TlInBi2O8 (C2/m)

This crystal was derived from InAsO4 (Cmcm; itself a constructed crystal) by replacing As by Bi, then replacing 50% of the In by Tl in an ordered pattern.

Method
We optimised the atoms and lattice with plane-wave r2SCAN in our DFT code, keeping the symmetry. For comparison we relaxed it with the hybrid HSE06 (our DFT code) and PBEsol (our DFT code).

Computing times, on virtual CPUs of a shared AMD EPYC server
Method | k-points | One run
r2SCAN (our DFT code) | 5×5×4 | 56 s on 1 CPU
r2SCAN (VASP) | 5×5×4 | not given
PBEsol (our DFT code) | 5×5×4 | 33 s on 1 CPU
r2SCANh (our DFT code) | 3×3×3 | 57 s on 1 CPU
HSE06 (our DFT code) | 3×3×3 | 44 s on 1 CPU
One run is the wall time to compute the 12-atom cell from scratch, at fixed geometry with those k-points, plus any analysis of its bands, orbitals and charges, which differs between methods. Semilocal runs correct the energies, forces and stresses of r2SCANh (our DFT code) and HSE06 (our DFT code) for a coarse k-mesh, and a single run's time leaves them out.

Spin-orbit coupling is left out of the properties listed below, though the crystal holds Bi and Tl. The HSE06 k-mesh is coarse, which can put its gap about 0.1 eV off.

Structure
data_TlInBi2O8
_symmetry_space_group_name_H-M 'C2/m'
_symmetry_Int_Tables_number 12
_cell_length_a 9.108
_cell_length_b 6.002
_cell_length_c 6.974
_cell_angle_alpha 90
_cell_angle_beta 91.45
_cell_angle_gamma 90
loop_
_atom_site_label
_atom_site_fract_x
_atom_site_fract_y
_atom_site_fract_z
O1 0.2355 0 0.5106
O2 0.2312 0 0.0024
O3 0.0127 0.2406 0.2369
Bi1 0.6564 0 0.2366
Tl1 0 0 0.5
In1 0 0 0

Tl has 6 O at 2.14 to 2.34 Å; In has 6 O at 2.10 to 2.20 Å; Bi has 4 O at 1.98 to 2.03 Å.

Stability
At 0 K, r2SCAN finds no imaginary vibration at the zone centre, though PBEsol finds almost no stiffness against one strain.

Properties
Property | Method and value
Band gap (eV) | r2SCAN gives 0.41, HSE06 gives 1.50, PBEsol gives 0.05
Formation energy (eV/atom) | r2SCAN gives −0.847, HSE06 gives −0.668, PBEsol gives −0.774
Volume per atom (Å³) | r2SCAN gives 15.88, HSE06 gives 16.09, PBEsol gives 15.92
Harmonic-mean electron mass (m_e) | r2SCAN gives 0.316, HSE06 gives 0.336

In r2SCAN the gap is indirect; the valence edge is mainly O p. VdW-DF-cx in the program VASP has no result, as its relaxation didn't settle in 14 steps. Local-orbital LDA in the program CP2K has no result, as its relaxation didn't settle in 14 steps.